Relaxed structures from a DFT study of an adlayer of N(CH3)2 on Mo/Si-terminated tetragonal MoSi2(110)

They can include metastable forms and reference structures, such as a clean host or a free molecule. Learned potentials proposed many of the starting structures, and made any amorphous part.

A slab (C12H36Mo28N6Si56), relaxed in rev-vdW-DF2 with the first 42 atoms held:
138
Lattice="12.0174 0 0 -6.0044 10.4182 0 0 0 25" pbc="T T F"
Si 10.746 0.245 6
Mo 8.155 0.744 6
Si 5.564 1.243 6
Si 3.021 1.733 6
Mo 0.43 2.232 6
Si 9.857 2.732 6
Si 7.314 3.222 6
Mo 4.723 3.721 6
Si 2.132 4.22 6
Si -0.411 4.71 6
Mo -3.002 5.209 6
Si 6.424 5.708 6
Si 3.881 6.198 6
Mo 1.29 6.697 6
Si -1.301 7.197 6
Si -3.844 7.686 6
Mo 5.583 8.186 6
Si 2.992 8.685 6
Si 0.449 9.175 6
Mo -2.142 9.674 6
Si -4.733 10.173 6
Mo 0 0 8.274
Si 9.426 0.499 8.274
Si 6.884 0.989 8.274
Mo 4.293 1.488 8.274
Si 1.702 1.988 8.274
Si -0.841 2.477 8.274
Mo 8.585 2.977 8.274
Si 5.994 3.476 8.274
Si 3.451 3.966 8.274
Mo 0.86 4.465 8.274
Si -1.731 4.964 8.274
Si 7.744 5.454 8.274
Mo 5.153 5.953 8.274
Si 2.562 6.452 8.274
Si 0.019 6.942 8.274
Mo -2.572 7.441 8.274
Si 6.854 7.941 8.274
Si 4.312 8.431 8.274
Mo 1.721 8.93 8.274
Si -0.871 9.429 8.274
Si -3.413 9.919 8.274
Si 10.757 0.249 10.533
Mo 8.163 0.748 10.512
Mo 0.408 2.221 10.522
Mo 4.736 3.726 10.526
Si 2.117 4.208 10.522
Mo 1.291 6.703 10.502
Si 0.466 9.174 10.549
Mo -2.148 9.665 10.524
Si 5.586 1.24 10.556
Si 3.011 1.736 10.594
Si 9.851 2.741 10.569
Si 7.316 3.199 10.603
Si -0.415 4.712 10.555
Mo 8.998 5.211 10.559
Si 6.409 5.703 10.564
Si 3.892 6.195 10.576
Si -1.312 7.195 10.582
Si -3.847 7.687 10.576
Mo 5.584 8.194 10.567
Si 2.99 8.687 10.559
Si -4.746 10.197 10.566
Si 9.431 0.558 12.662
Si 3.397 3.948 12.672
Mo 0.892 4.468 12.679
Si -0.86 9.474 12.695
Si -3.43 9.925 12.713
Mo 4.254 1.48 12.759
Si -0.735 2.531 12.818
Si 5.928 3.431 12.815
Si -1.685 4.938 12.805
Si 7.709 5.482 12.775
Si 2.515 6.485 12.759
Si 0.052 6.919 12.794
Si 6.827 7.976 12.832
Si 4.27 8.464 12.804
Mo 1.699 8.946 12.75
Mo -0.018 0.042 12.925
Mo 8.552 2.991 12.904
Mo 5.096 5.949 12.923
Mo -2.546 7.441 12.895
Si 6.83 0.969 13.178
Si 1.768 2.054 13.266
N 1.292 10.265 14.667
N 2.953 1.793 14.757
H 9.308 0.494 14.948
N -2.304 7.403 14.947
N 11.811 0.157 15.005
N 8.345 3.131 14.967
N 4.763 6.055 14.972
H 3.421 3.854 15.058
H -0.202 7.133 15.138
H -0.683 9.531 15.059
H -3.574 10.18 15.078
H 2.66 5.816 15.21
H 0.024 2.251 15.337
H 6.3 3.619 15.271
H 5.574 8.498 15.323
H -1.734 3.853 15.383
H 3.24 7.467 15.441
H -4.271 7.991 15.388
C 8.472 0.067 15.516
H 6.677 1.931 15.529
H 6.768 5.691 15.51
C 2.84 0.618 15.627
C 3.27 2.931 15.631
C 3.513 6.402 15.615
C 0.247 9.791 15.585
C 7.085 2.942 15.663
C -1.143 6.922 15.674
C -0.326 1.34 15.844
H -1.174 5.827 15.821
C 9.297 3.772 15.854
C -3.354 7.687 15.901
C 5.661 9.43 15.891
H 2.79 9.517 15.929
H 3.831 0.339 16.013
C 5.802 5.912 15.978
H 10.639 1.506 16.144
H 8.96 4.792 16.131
H 0.61 8.897 16.113
H 4.209 2.729 16.177
H 6.02 0.146 16.346
H 8.241 0.743 16.361
H 2.463 3.099 16.371
H 2.185 0.827 16.492
H -3.586 6.797 16.523
H 4.766 9.533 16.537
H 5.915 6.834 16.583
H -3.055 8.487 16.61
H 6.523 9.355 16.586
H 7.178 3.135 16.748
H 5.558 5.099 16.691
H 3.552 6.231 16.706
H -1.075 7.391 16.674
H 0.244 1.223 16.788
H 9.411 3.207 16.802

A slab (C14H42Mo28N7Si56), relaxed in rev-vdW-DF2 with the first 42 atoms held:
147
Lattice="12.0174 0 0 -6.0044 10.4182 0 0 0 25" pbc="T T F"
Si 10.746 0.245 6
Mo 8.155 0.744 6
Si 5.564 1.243 6
Si 3.021 1.733 6
Mo 0.43 2.232 6
Si 9.857 2.732 6
Si 7.314 3.222 6
Mo 4.723 3.721 6
Si 2.132 4.22 6
Si -0.411 4.71 6
Mo -3.002 5.209 6
Si 6.424 5.708 6
Si 3.881 6.198 6
Mo 1.29 6.697 6
Si -1.301 7.197 6
Si -3.844 7.686 6
Mo 5.583 8.186 6
Si 2.992 8.685 6
Si 0.449 9.175 6
Mo -2.142 9.674 6
Si -4.733 10.173 6
Mo 0 0 8.274
Si 9.426 0.499 8.274
Si 6.884 0.989 8.274
Mo 4.293 1.488 8.274
Si 1.702 1.988 8.274
Si -0.841 2.477 8.274
Mo 8.585 2.977 8.274
Si 5.994 3.476 8.274
Si 3.451 3.966 8.274
Mo 0.86 4.465 8.274
Si -1.731 4.964 8.274
Si 7.744 5.454 8.274
Mo 5.153 5.953 8.274
Si 2.562 6.452 8.274
Si 0.019 6.942 8.274
Mo -2.572 7.441 8.274
Si 6.854 7.941 8.274
Si 4.312 8.431 8.274
Mo 1.721 8.93 8.274
Si -0.871 9.429 8.274
Si -3.413 9.919 8.274
Si 10.751 0.25 10.533
Mo 8.153 0.748 10.533
Mo 4.722 3.723 10.544
Mo 1.286 6.71 10.538
Si -3.843 7.679 10.543
Mo 5.581 8.195 10.533
Si 2.986 8.697 10.547
Mo -2.144 9.659 10.545
Si 5.56 1.249 10.562
Si 3.029 1.726 10.576
Mo 0.435 2.225 10.557
Si 9.859 2.742 10.579
Si 7.312 3.22 10.584
Si 2.125 4.225 10.57
Si -0.394 4.713 10.575
Mo -2.997 5.214 10.558
Si 6.416 5.698 10.55
Si 3.882 6.197 10.551
Si -1.294 7.191 10.561
Si 0.442 9.184 10.552
Si -4.733 10.173 10.553
Si 9.45 0.511 12.719
Si 2.547 6.524 12.748
Si 6.823 7.911 12.749
Si 6.878 1.062 12.781
Si 1.683 1.991 12.817
Si -0.796 2.449 12.819
Si 5.972 3.484 12.849
Si 3.446 3.912 12.776
Si -1.7 4.974 12.79
Si 7.716 5.438 12.779
Mo 5.089 5.953 12.844
Si 0.067 6.98 12.822
Si 4.317 8.427 12.76
Si -0.884 9.388 12.79
Si -3.405 9.887 12.765
Mo 4.295 1.45 12.858
Mo 8.628 2.975 12.878
Mo 0.9 4.505 12.923
Mo -2.602 7.426 12.89
Mo 1.74 9.004 12.856
Mo 6.017 10.365 12.891
N 4.17 1.217 14.915
N 8.737 3.025 14.945
N 4.825 6.041 14.891
N 1.88 9.266 14.922
N 1.034 4.574 14.998
N -2.646 7.317 14.974
N 6.077 10.12 14.967
H 9.223 0.491 15.071
H 2.119 1.623 15.101
H 6.178 7.991 15.103
H -1.189 3.249 15.174
H 8.433 5.44 15.191
H 2.762 6.449 15.159
H 3.81 7.856 15.168
H 6.68 2.921 15.329
H 2.891 3.56 15.255
H 6.184 0.854 15.406
H 6.47 4.921 15.443
H -0.687 5.764 15.359
H 0.426 7.831 15.372
H -1.551 9.069 15.363
H -3.455 10.363 15.351
C 2.9 0.982 15.532
H 0.05 1.747 15.497
C 3.765 6.802 15.487
C 6.259 8.894 15.722
C 2.771 10.113 15.683
C 9.911 3.155 15.765
C 2.067 3.995 15.838
C 5.501 5.204 15.841
C -3.333 6.33 15.778
C 5.22 1.047 15.891
C 7.631 2.932 15.86
C 0.156 5.304 15.891
C -2.075 8.272 15.895
C 1.103 8.517 15.878
C -0.019 0.758 15.956
H 4.937 4.269 16.061
H 3.591 9.534 16.149
H 7.756 6.744 16.219
H -4.769 8.895 16.221
H -2.194 4.045 16.417
H 0.72 6.087 16.43
H 8.231 0.173 16.523
H 11.047 0.686 16.517
H 5.313 1.944 16.538
H 7.705 2.014 16.474
H 10.007 2.294 16.454
H 1.645 3.211 16.498
H 2.496 4.759 16.516
H -2.856 8.728 16.54
H 5.513 8.813 16.539
H 0.514 9.192 16.532
H 5.005 0.205 16.575
H 2.925 1.159 16.625
H 7.637 3.771 16.587
H -2.702 6.015 16.636
H 3.794 6.764 16.593
H -1.373 7.773 16.595
H 1.755 7.936 16.565
H 0.775 0.655 16.722
H -0.244 4.639 16.682
H 5.66 5.726 16.807

A slab (C14H42Mo28N7Si56), relaxed in rev-vdW-DF2 with the first 42 atoms held:
147
Lattice="12.0174 0 0 -6.0044 10.4182 0 0 0 25" pbc="T T F"
Si 10.746 0.245 6
Mo 8.155 0.744 6
Si 5.564 1.243 6
Si 3.021 1.733 6
Mo 0.43 2.232 6
Si 9.857 2.732 6
Si 7.314 3.222 6
Mo 4.723 3.721 6
Si 2.132 4.22 6
Si -0.411 4.71 6
Mo -3.002 5.209 6
Si 6.424 5.708 6
Si 3.881 6.198 6
Mo 1.29 6.697 6
Si -1.301 7.197 6
Si -3.844 7.686 6
Mo 5.583 8.186 6
Si 2.992 8.685 6
Si 0.449 9.175 6
Mo -2.142 9.674 6
Si -4.733 10.173 6
Mo 0 0 8.274
Si 9.426 0.499 8.274
Si 6.884 0.989 8.274
Mo 4.293 1.488 8.274
Si 1.702 1.988 8.274
Si -0.841 2.477 8.274
Mo 8.585 2.977 8.274
Si 5.994 3.476 8.274
Si 3.451 3.966 8.274
Mo 0.86 4.465 8.274
Si -1.731 4.964 8.274
Si 7.744 5.454 8.274
Mo 5.153 5.953 8.274
Si 2.562 6.452 8.274
Si 0.019 6.942 8.274
Mo -2.572 7.441 8.274
Si 6.854 7.941 8.274
Si 4.312 8.431 8.274
Mo 1.721 8.93 8.274
Si -0.871 9.429 8.274
Si -3.413 9.919 8.274
Si 10.757 0.246 10.506
Mo 8.16 0.767 10.524
Mo 0.436 2.222 10.532
Si -0.405 4.72 10.546
Mo 1.282 6.68 10.526
Si 2.99 8.681 10.547
Si 0.463 9.181 10.549
Mo -2.149 9.674 10.531
Si -4.734 10.17 10.534
Si 5.579 1.235 10.586
Si 3.032 1.729 10.558
Si 9.845 2.745 10.557
Si 7.311 3.204 10.608
Mo 4.733 3.707 10.562
Si 2.137 4.222 10.551
Mo 9.005 5.207 10.559
Si 6.41 5.7 10.579
Si 3.889 6.19 10.574
Si -1.302 7.199 10.581
Si -3.841 7.675 10.579
Mo 5.582 8.195 10.551
Si 9.463 0.527 12.635
Si -0.794 2.525 12.744
Mo 1.708 8.952 12.712
Si -0.876 9.385 12.729
Si -3.43 9.919 12.728
Si 1.685 2.003 12.775
Si 3.476 3.915 12.766
Mo 0.913 4.474 12.824
Si -1.692 5.003 12.761
Si 7.703 5.451 12.81
Si 2.533 6.559 12.764
Si 0.045 6.981 12.844
Si 6.805 7.973 12.795
Si 4.295 8.45 12.806
Mo -0.015 0.048 12.884
Mo 4.269 1.427 12.884
Mo 8.646 2.997 12.914
Si 5.963 3.445 12.88
Mo 5.078 5.962 12.92
Mo -2.613 7.449 12.9
Si 6.953 0.998 13.168
N 1.441 10.246 14.619
H 9.401 0.628 14.928
N 1.128 4.53 14.877
N -0.118 0.234 14.954
N 4.064 1.275 14.971
N 8.864 3.135 14.989
H -1.234 4.013 15.04
N 4.819 6.115 14.994
N -2.769 7.451 14.979
H 7.15 7.159 15.096
H 3.1 7.363 15.11
H -0.533 9.642 15.065
H -3.129 9.929 15.121
H -0.03 2.349 15.163
H 2.175 2.741 15.225
H 3.175 4.187 15.268
H -0.418 5.828 15.314
H 5.266 2.922 15.449
H 5.751 8.591 15.386
C 2.685 10.352 15.395
C 2.172 3.796 15.539
H 6.43 4.861 15.479
H -0.756 7.669 15.515
H 3.153 9.363 15.468
C 0.449 9.713 15.544
H 7.155 2.091 15.637
C -2.154 3.962 15.629
C 3.209 0.372 15.718
C 0.523 5.501 15.745
C -3.973 7.197 15.725
C -0.212 1.444 15.751
H -2.535 4.989 15.771
C 3.798 6.81 15.753
C 4.7 2.133 15.943
H 1.157 6.403 15.881
H 0.771 8.717 15.885
C 5.832 9.554 15.895
C 7.929 2.752 16.023
C 5.601 5.381 15.964
C -1.734 7.582 15.975
H 2.315 0.892 16.109
H 10.806 1.521 16.221
H 8.124 6.227 16.261
H 8.485 0.292 16.417
H 3.207 6.096 16.359
H 0.354 10.358 16.438
H 7.446 3.637 16.483
H 4.975 4.648 16.51
H 4.246 7.516 16.481
H -4.123 7.96 16.515
H -5.284 9.549 16.541
H 0.512 1.426 16.593
H 5.377 1.565 16.612
H 3.959 2.597 16.623
H -1.884 3.577 16.634
H 2.073 3.839 16.641
H -1.907 8.467 16.619
H 4.973 9.673 16.587
H -2.26 10.403 16.61
H 6.01 6.056 16.744
H -1.73 6.713 16.667
H 0.32 5.085 16.753
H 8.451 2.247 16.862

A slab (C14H42Mo28N7Si56), relaxed in rev-vdW-DF2 with the first 42 atoms held:
147
Lattice="12.0174 0 0 -6.0044 10.4182 0 0 0 25" pbc="T T F"
Si 10.746 0.245 6
Mo 8.155 0.744 6
Si 5.564 1.243 6
Si 3.021 1.733 6
Mo 0.43 2.232 6
Si 9.857 2.732 6
Si 7.314 3.222 6
Mo 4.723 3.721 6
Si 2.132 4.22 6
Si -0.411 4.71 6
Mo -3.002 5.209 6
Si 6.424 5.708 6
Si 3.881 6.198 6
Mo 1.29 6.697 6
Si -1.301 7.197 6
Si -3.844 7.686 6
Mo 5.583 8.186 6
Si 2.992 8.685 6
Si 0.449 9.175 6
Mo -2.142 9.674 6
Si -4.733 10.173 6
Mo 0 0 8.274
Si 9.426 0.499 8.274
Si 6.884 0.989 8.274
Mo 4.293 1.488 8.274
Si 1.702 1.988 8.274
Si -0.841 2.477 8.274
Mo 8.585 2.977 8.274
Si 5.994 3.476 8.274
Si 3.451 3.966 8.274
Mo 0.86 4.465 8.274
Si -1.731 4.964 8.274
Si 7.744 5.454 8.274
Mo 5.153 5.953 8.274
Si 2.562 6.452 8.274
Si 0.019 6.942 8.274
Mo -2.572 7.441 8.274
Si 6.854 7.941 8.274
Si 4.312 8.431 8.274
Mo 1.721 8.93 8.274
Si -0.871 9.429 8.274
Si -3.413 9.919 8.274
Mo 8.154 0.746 10.526
Si 5.566 1.243 10.528
Si 3.01 1.735 10.548
Mo 0.425 2.24 10.55
Mo 4.722 3.716 10.526
Si 2.128 4.221 10.549
Mo -2.995 5.204 10.541
Mo 5.582 8.186 10.546
Si 10.751 0.241 10.557
Si 9.857 2.729 10.556
Si 7.317 3.223 10.551
Si -0.411 4.714 10.563
Si 6.417 5.713 10.557
Si 3.89 6.201 10.569
Mo 1.295 6.687 10.564
Si -1.301 7.194 10.574
Si -3.84 7.69 10.564
Si 2.981 8.69 10.562
Si 0.455 9.167 10.581
Mo -2.147 9.684 10.561
Si -4.735 10.165 10.562
Si 9.404 0.489 12.75
Si 6.858 1.003 12.739
Si 3.482 4.012 12.742
Si 7.754 5.447 12.746
Mo 4.259 1.548 12.847
Si 1.643 1.97 12.783
Si -0.832 2.471 12.796
Si 5.985 3.467 12.76
Si -1.772 4.931 12.806
Si 2.568 6.46 12.825
Si 0.03 6.896 12.807
Si 6.881 7.988 12.795
Si 4.277 8.4 12.786
Si -0.901 9.478 12.8
Si -3.387 9.899 12.844
Mo 8.548 2.949 12.861
Mo 0.901 4.445 12.924
Mo 5.22 5.96 12.862
Mo -2.552 7.412 12.883
Mo 1.685 8.955 12.889
Mo 5.96 10.385 12.867
N 4.143 1.809 14.9
N 8.355 2.821 14.939
N 5.44 5.972 14.92
N 5.664 10.386 14.934
N 1.018 4.344 15.027
N -2.471 7.359 14.951
N 1.539 8.957 14.951
H 6.546 1.697 15.092
H -1.022 1.946 15.108
H 7.544 5.707 15.096
H -0.563 8.899 15.145
H 9.729 0.75 15.243
H 5.177 3.61 15.231
H 3.431 3.772 15.243
H -1.156 5.72 15.178
H 1.012 2.229 15.279
H 3.44 6.441 15.32
H 3.597 8.808 15.34
H -3.689 9.014 15.348
H -1.895 3.864 15.436
H 1.175 6.423 15.446
H -2.066 10.234 15.41
C 10.79 0.943 15.51
C 4.258 3.094 15.543
H 6.327 8.465 15.478
C 7.372 2.081 15.704
C 6.622 5.681 15.697
C 0.337 9.133 15.73
C 3.699 0.792 15.819
C 4.374 6.237 15.848
C -1.705 6.456 15.771
C 0.993 3.154 15.867
C 9.228 3.448 15.906
C -3.16 8.223 15.874
C 2.646 8.909 15.872
C 6.026 9.41 15.941
H 2.603 0.826 15.998
C 1.184 5.452 15.955
H 0.244 10.166 16.117
H 7.849 1.226 16.226
H 6.557 4.685 16.18
H 8.695 4.261 16.437
H -0.982 7.019 16.388
H 6.93 2.709 16.506
H 0.093 3.152 16.513
H 2.127 5.341 16.521
H 4.212 5.386 16.542
H -2.361 5.93 16.491
H 6.73 6.408 16.527
H 4.616 7.104 16.494
H -3.883 7.652 16.486
H 2.689 9.826 16.498
H 10.868 0.982 16.613
H 4.249 3.008 16.646
H 1.856 3.144 16.56
H 2.536 8.066 16.585
H 0.346 8.47 16.621
H -2.454 8.673 16.604
H 5.183 9.206 16.626
H -5.165 9.781 16.583
H 9.535 2.737 16.7
H 0.388 5.438 16.725
H 4.193 0.894 16.807

A slab (C14H42Mo28N7Si56), relaxed in rev-vdW-DF2 with the first 42 atoms held:
147
Lattice="12.0174 0 0 -6.0044 10.4182 0 0 0 25" pbc="T T F"
Si 10.746 0.245 6
Mo 8.155 0.744 6
Si 5.564 1.243 6
Si 3.021 1.733 6
Mo 0.43 2.232 6
Si 9.857 2.732 6
Si 7.314 3.222 6
Mo 4.723 3.721 6
Si 2.132 4.22 6
Si -0.411 4.71 6
Mo -3.002 5.209 6
Si 6.424 5.708 6
Si 3.881 6.198 6
Mo 1.29 6.697 6
Si -1.301 7.197 6
Si -3.844 7.686 6
Mo 5.583 8.186 6
Si 2.992 8.685 6
Si 0.449 9.175 6
Mo -2.142 9.674 6
Si -4.733 10.173 6
Mo 0 0 8.274
Si 9.426 0.499 8.274
Si 6.884 0.989 8.274
Mo 4.293 1.488 8.274
Si 1.702 1.988 8.274
Si -0.841 2.477 8.274
Mo 8.585 2.977 8.274
Si 5.994 3.476 8.274
Si 3.451 3.966 8.274
Mo 0.86 4.465 8.274
Si -1.731 4.964 8.274
Si 7.744 5.454 8.274
Mo 5.153 5.953 8.274
Si 2.562 6.452 8.274
Si 0.019 6.942 8.274
Mo -2.572 7.441 8.274
Si 6.854 7.941 8.274
Si 4.312 8.431 8.274
Mo 1.721 8.93 8.274
Si -0.871 9.429 8.274
Si -3.413 9.919 8.274
Si 10.751 0.249 10.537
Mo 8.151 0.75 10.541
Mo 0.435 2.23 10.544
Mo 4.727 3.719 10.537
Mo -2.998 5.208 10.55
Si 6.416 5.7 10.54
Mo 1.286 6.703 10.546
Mo 5.58 8.189 10.538
Mo -2.142 9.665 10.547
Si -4.734 10.172 10.547
Si 5.56 1.24 10.579
Si 3.031 1.726 10.573
Si 9.855 2.742 10.574
Si 7.313 3.216 10.573
Si 2.13 4.222 10.559
Si -0.397 4.715 10.565
Si 3.88 6.194 10.551
Si -1.294 7.196 10.563
Si -3.843 7.681 10.562
Si 2.986 8.692 10.556
Si 0.441 9.179 10.561
Si 9.44 0.509 12.725
Si 7.711 5.439 12.747
Si -3.428 9.883 12.75
Si 6.9 1.054 12.814
Si 1.696 2.012 12.799
Si -0.79 2.473 12.785
Si 5.977 3.458 12.825
Si 3.459 3.906 12.76
Si -1.704 4.982 12.777
Mo 5.106 5.922 12.841
Si 2.549 6.514 12.761
Si 0.05 6.967 12.844
Si 6.794 7.925 12.784
Si 4.33 8.409 12.783
Si -0.888 9.362 12.815
Mo 4.28 1.445 12.881
Mo 8.643 2.995 12.91
Mo 0.902 4.49 12.892
Mo -2.629 7.425 12.89
Mo 1.74 8.973 12.866
Mo 6.017 10.406 12.865
N 4.179 1.176 14.931
N 4.898 5.887 14.904
N 1.897 9.205 14.919
N -5.968 10.378 14.932
N 8.856 3.108 14.989
N 1.071 4.569 14.961
N -2.881 7.241 14.962
H 8.931 0.612 15.129
H 2.069 1.205 15.137
H -1.128 3.692 15.118
H 8.099 5.41 15.104
H 10.766 1.581 15.233
H 2.775 3.319 15.163
H -4.642 8.773 15.241
H 6.217 0.742 15.307
H 6.305 4.416 15.302
H 2.888 6.421 15.324
H 4.027 7.757 15.268
H -0.473 5.95 15.377
H 3.921 9.605 15.412
H 6.903 2.558 15.483
H 7.106 6.815 15.483
H 0.357 7.913 15.471
H -1.511 8.716 15.539
C 8.127 6.405 15.583
C 3.929 6.707 15.582
C 2.909 10.014 15.559
C 2.974 0.942 15.692
C -2.042 3.66 15.72
C 5.274 0.924 15.838
C -0.488 1.016 15.769
C 2.039 3.862 15.767
C 5.424 4.857 15.764
C 6.583 9.319 15.765
H 4.7 4.036 15.945
C 0.332 5.404 15.881
C 1.121 8.537 15.928
C 7.846 2.786 15.969
C -2.165 7.966 15.987
H -3.099 10.293 15.958
H 0.305 1.724 16.081
H -2.267 4.684 16.066
H 5.794 8.598 16.06
H 1.534 3.141 16.441
H 2.585 4.559 16.433
H 1.013 6.116 16.378
H 5.061 0.04 16.469
H 5.405 1.769 16.546
H 2.984 1.503 16.649
H 8.142 1.917 16.593
H 10.187 3.071 16.637
H -1.555 7.287 16.621
H 1.764 7.901 16.572
H 0.637 9.258 16.617
H 2.737 10.105 16.648
H 11.078 0.619 16.7
H 7.691 3.625 16.679
H -0.108 4.802 16.703
H 8.324 6.257 16.663
H 4.036 6.655 16.684
H -2.86 8.475 16.686
H -5.011 9.721 16.706
H 5.716 5.263 16.755

A slab (C16H48Mo28N8Si56), relaxed in rev-vdW-DF2 with the first 42 atoms held:
156
Lattice="12.0174 0 0 -6.0044 10.4182 0 0 0 25" pbc="T T F"
Si 10.746 0.245 6
Mo 8.155 0.744 6
Si 5.564 1.243 6
Si 3.021 1.733 6
Mo 0.43 2.232 6
Si 9.857 2.732 6
Si 7.314 3.222 6
Mo 4.723 3.721 6
Si 2.132 4.22 6
Si -0.411 4.71 6
Mo -3.002 5.209 6
Si 6.424 5.708 6
Si 3.881 6.198 6
Mo 1.29 6.697 6
Si -1.301 7.197 6
Si -3.844 7.686 6
Mo 5.583 8.186 6
Si 2.992 8.685 6
Si 0.449 9.175 6
Mo -2.142 9.674 6
Si -4.733 10.173 6
Mo 0 0 8.274
Si 9.426 0.499 8.274
Si 6.884 0.989 8.274
Mo 4.293 1.488 8.274
Si 1.702 1.988 8.274
Si -0.841 2.477 8.274
Mo 8.585 2.977 8.274
Si 5.994 3.476 8.274
Si 3.451 3.966 8.274
Mo 0.86 4.465 8.274
Si -1.731 4.964 8.274
Si 7.744 5.454 8.274
Mo 5.153 5.953 8.274
Si 2.562 6.452 8.274
Si 0.019 6.942 8.274
Mo -2.572 7.441 8.274
Si 6.854 7.941 8.274
Si 4.312 8.431 8.274
Mo 1.721 8.93 8.274
Si -0.871 9.429 8.274
Si -3.413 9.919 8.274
Si 3.017 1.722 10.54
Mo 0.427 2.239 10.534
Mo 4.722 3.709 10.525
Si 2.113 4.22 10.505
Mo 1.283 6.688 10.537
Si -3.835 7.686 10.525
Si 0.46 9.179 10.549
Mo -2.134 9.658 10.529
Si 10.763 0.227 10.568
Mo 8.164 0.751 10.554
Si 5.581 1.258 10.552
Si 9.839 2.738 10.561
Si 7.307 3.225 10.583
Si -0.41 4.715 10.576
Mo -3.006 5.216 10.573
Si 6.406 5.702 10.602
Si 3.903 6.181 10.563
Si -1.297 7.203 10.561
Mo 5.578 8.193 10.55
Si 2.992 8.683 10.579
Si -4.739 10.175 10.55
Si 3.352 3.918 12.64
Si 9.457 0.511 12.745
Mo 4.295 1.451 12.736
Si -0.816 2.48 12.738
Si 2.552 6.464 12.714
Si 6.91 7.963 12.691
Si -3.413 9.938 12.734
Si 6.898 1.039 12.807
Si 1.687 2.035 12.785
Si -1.77 5.021 12.789
Si 7.758 5.484 12.827
Mo 5.123 5.907 12.838
Si 0.072 7 12.791
Si -0.834 9.418 12.766
Mo 0.038 0.012 12.88
Mo 8.61 2.966 12.916
Mo 0.83 4.498 12.922
Mo -2.565 7.511 12.903
Mo 1.776 8.948 12.859
Si 4.333 8.393 13.008
Si 5.968 3.442 13.059
N 5.396 4.364 14.627
N 4.687 7.348 14.558
N 4.234 1.226 14.781
H 6.469 8.409 14.843
H 10.539 1.781 14.927
N 2.095 9.239 14.924
N 0.06 0.306 15.011
H 9.372 0.469 14.994
H 3.827 3.016 15.039
N 8.848 3.061 15.046
H 3.313 4.717 14.996
N 0.763 4.77 15.043
H -0.473 6.516 15.049
N -2.579 7.698 15.02
H 2.198 1.679 15.074
H -2.044 4.85 15.084
H 2.719 6.699 15.093
H -3.413 10.412 15.093
H 6.191 0.662 15.195
H 0.14 2.392 15.238
H -1.358 9.401 15.248
C 4.112 4.039 15.286
H 7.365 4.628 15.314
H 6.554 6.721 15.281
C 5.914 7.589 15.307
H 4.197 9.396 15.299
C 2.986 0.979 15.409
C -0.539 1.552 15.441
H 8.265 6.04 15.513
C 3.242 9.902 15.476
C 3.678 6.971 15.555
H 0.332 8.39 15.57
C 5.352 1.19 15.673
H 7.733 1.404 15.728
C 9.71 4.001 15.723
C 6.356 4.564 15.717
C 0.134 5.889 15.713
H 1.928 3.172 15.843
C -1.9 8.666 15.845
H 5.709 2.197 15.93
C -3.235 6.86 15.992
C 1.195 8.889 15.984
C 8.348 2.212 16.109
H -1.366 3.544 16.066
H -4.662 9.375 16.103
C 1.345 4.034 16.156
H 4.043 6.132 16.152
H 0.901 6.508 16.205
C -5.401 10.165 16.246
H 6.102 5.43 16.34
H 3.523 7.8 16.256
H 6.322 3.702 16.393
H 4.216 4.097 16.383
H 5.696 7.848 16.356
H 3.046 1.017 16.512
H -0.764 1.556 16.526
H -0.528 5.545 16.535
H -1.206 8.16 16.546
H -2.612 9.195 16.508
H 5.12 0.679 16.625
H 9.218 4.389 16.638
H -3.95 7.44 16.614
H 0.863 9.769 16.57
H 3.139 10.077 16.562
H 9.178 1.78 16.698
H -2.501 6.447 16.712
H 1.664 8.212 16.73
H 1.998 4.696 16.763
H 1.078 0.54 16.851
H 7.77 2.795 16.853
H 0.56 3.684 16.859
H 5.803 9.762 16.887
